Relaxed structures: Fm-3m Li2Se(111) on Fm-3m HfO2(111)

3 cells of Li2Se(111) on 4 of HfO2(111), with [11-2] along [10-1]; the film is strained by −2.3% and −2.3% in the plane and +1.0% along its normal. The learned potential PET-MAD placed the film on the substrate, for up to three pairs of terminations. DFT then relaxed up to 6 Å on each side of the interface, with the rest of the substrate held and the rest of the film rigid, and the same atoms of each slab alone.

The interface (28 Hf, 36 Li, 56 O and 18 Se atoms), relaxed in r2SCAN+rVV10:
138
Lattice="7.1247 0 0 -3.5624 6.1702 0 0 0 53.76" pbc="T T F"
O 0.002 2.056 6.85
O 3.564 2.056 6.85
O -1.779 5.141 6.85
O 1.783 5.141 6.85
Hf 1.778 3.079 7.649
Hf 5.341 3.079 7.649
Hf -0.003 6.164 7.649
Hf 3.559 6.164 7.649
O 1.782 1.027 8.381
O 5.344 1.027 8.381
O 0.001 4.112 8.381
O 3.563 4.112 8.381
O 1.781 3.083 9.783
O 5.344 3.083 9.783
O 0 6.168 9.783
O 3.562 6.168 9.783
Hf 1.775 1.026 10.525
Hf 5.337 1.026 10.525
Hf -0.006 4.111 10.525
Hf 3.556 4.111 10.525
O 0 2.055 11.253
O 3.562 2.055 11.253
O -1.782 5.14 11.253
O 1.781 5.14 11.253
O 1.781 1.028 12.72
O 5.343 1.028 12.72
O 0 4.114 12.72
O 3.562 4.114 12.72
Hf 0 2.057 13.447
Hf 3.562 2.057 13.447
Hf -1.781 5.142 13.447
Hf 1.781 5.142 13.447
O 0 0 14.174
O 3.562 0 14.174
O -1.781 3.085 14.174
O 1.781 3.085 14.174
O 0 2.057 15.629
O 3.562 2.057 15.629
O -1.781 5.142 15.629
O 1.781 5.142 15.629
Hf 0 0 16.356
Hf 3.562 0 16.356
Hf -1.781 3.085 16.356
Hf 1.781 3.085 16.356
O 1.781 1.028 17.083
O 5.343 1.028 17.083
O 0 4.114 17.083
O 3.562 4.114 17.083
O 0 0 18.537
O 3.562 0 18.537
O -1.781 3.085 18.537
O 1.781 3.085 18.537
Hf 1.781 1.028 19.265
Hf 5.343 1.028 19.265
Hf 0 4.114 19.265
Hf 3.562 4.114 19.265
O 0 2.057 19.992
O 3.562 2.057 19.992
O -1.781 5.142 19.992
O 1.781 5.142 19.992
O 1.909 0.962 21.439
O -0.015 4.194 21.413
O 5.246 0.977 21.485
O 3.559 4.127 21.524
Hf 3.53 2.094 22.135
Hf -0.034 2.12 22.173
Hf 1.767 5.119 22.23
Hf -1.753 5.155 22.241
O 1.658 3.032 22.848
O 0.092 0.194 22.906
O -1.755 3.075 22.889
O 0.024 5.95 23.185
O 3.477 2.051 24.205
O 2.321 4.894 24.245
O -0.05 2.197 24.484
O -1.954 5.027 24.518
Hf -0.035 0.201 25.014
Hf 5.122 2.961 25.047
Hf 1.8 3.15 25.152
Hf 3.384 0.043 25.252
O 5.242 0.906 25.684
O 1.683 1.028 25.923
O 0.387 4.438 25.956
O 3.562 3.44 26.211
Li 0.805 4.912 27.906
Li 0.965 0.962 27.962
Li 4.152 3.051 27.991
Se -0.454 2.921 28.666
Se 3.239 0.857 28.768
Se 3.168 5.153 28.777
Li -1.572 5.014 29.647
Li 5.549 0.939 29.673
Li 1.965 2.993 29.666
Li -0.402 2.969 31.337
Li 3.186 0.905 31.357
Li 3.178 5.073 31.357
Se 1.987 2.984 32.222
Se -1.572 5.031 32.245
Se 5.549 0.934 32.27
Li 0.802 0.927 33.132
Li 4.364 2.984 33.132
Li 0.802 5.041 33.132
Li 5.553 0.925 34.84
Li 1.99 2.982 34.84
Li -1.572 5.038 34.84
Se 0.803 0.926 35.721
Se 4.365 2.983 35.721
Se 0.803 5.04 35.721
Li 3.176 0.927 36.603
Li -0.386 2.984 36.603
Li 3.176 5.041 36.603
Li 0.803 0.925 38.311
Li 4.365 2.982 38.311
Li 0.803 5.038 38.311
Se 3.178 0.926 39.192
Se -0.384 2.983 39.192
Se 3.178 5.04 39.192
Li 5.551 0.927 40.074
Li 1.989 2.984 40.074
Li -1.573 5.041 40.074
Li 3.178 0.925 41.782
Li -0.385 2.982 41.782
Li 3.178 5.038 41.782
Se 5.55 0.925 42.643
Se 1.988 2.982 42.643
Se -1.575 5.039 42.643
Li 0.8 0.926 43.535
Li 4.362 2.982 43.535
Li 0.8 5.039 43.535
Li 5.554 0.929 45.217
Li 1.992 2.986 45.217
Li -1.571 5.043 45.217
Se 0.801 0.927 46.137
Se 4.363 2.984 46.137
Se 0.801 5.041 46.137
Li 3.175 0.928 46.859
Li -0.387 2.985 46.859
Li 3.175 5.042 46.859

The strained slab of Fm-3m Li2Se(111) alone (36 Li and 18 Se atoms), relaxed in r2SCAN+rVV10:
54
Lattice="7.1247 0 0 -3.5624 6.1702 0 0 0 32" pbc="T T F"
Li 0.837 0.934 6.606
Li 4.4 2.991 6.604
Li 0.838 5.049 6.609
Se 3.212 0.933 7.32
Se -0.351 2.99 7.322
Se 3.212 5.046 7.32
Li 5.586 0.935 8.239
Li 2.026 2.99 8.238
Li -1.54 5.05 8.237
Li 3.215 0.936 9.919
Li -0.35 2.995 9.912
Li 3.213 5.048 9.918
Se 5.586 0.937 10.806
Se 2.024 2.994 10.807
Se -1.539 5.052 10.806
Li 0.835 0.94 11.668
Li 4.398 2.997 11.668
Li 0.835 5.053 11.668
Li 5.586 0.938 13.377
Li 2.024 2.994 13.377
Li -1.538 5.051 13.377
Se 0.837 0.939 14.258
Se 4.399 2.996 14.258
Se 0.837 5.052 14.258
Li 3.21 0.94 15.14
Li -0.352 2.997 15.14
Li 3.21 5.053 15.14
Li 0.836 0.938 16.848
Li 4.399 2.994 16.848
Li 0.836 5.051 16.848
Se 3.212 0.939 17.729
Se -0.351 2.996 17.729
Se 3.212 5.052 17.729
Li 5.585 0.94 18.611
Li 2.023 2.997 18.611
Li -1.54 5.053 18.611
Li 3.211 0.938 20.319
Li -0.351 2.994 20.319
Li 3.211 5.051 20.319
Se 5.584 0.938 21.18
Se 2.022 2.995 21.18
Se -1.541 5.051 21.18
Li 0.833 0.938 22.072
Li 4.396 2.995 22.072
Li 0.833 5.052 22.072
Li 5.588 0.942 23.753
Li 2.026 2.999 23.753
Li -1.537 5.055 23.753
Se 0.835 0.94 24.674
Se 4.397 2.997 24.674
Se 0.835 5.053 24.674
Li 3.209 0.941 25.395
Li -0.354 2.998 25.395
Li 3.209 5.055 25.395
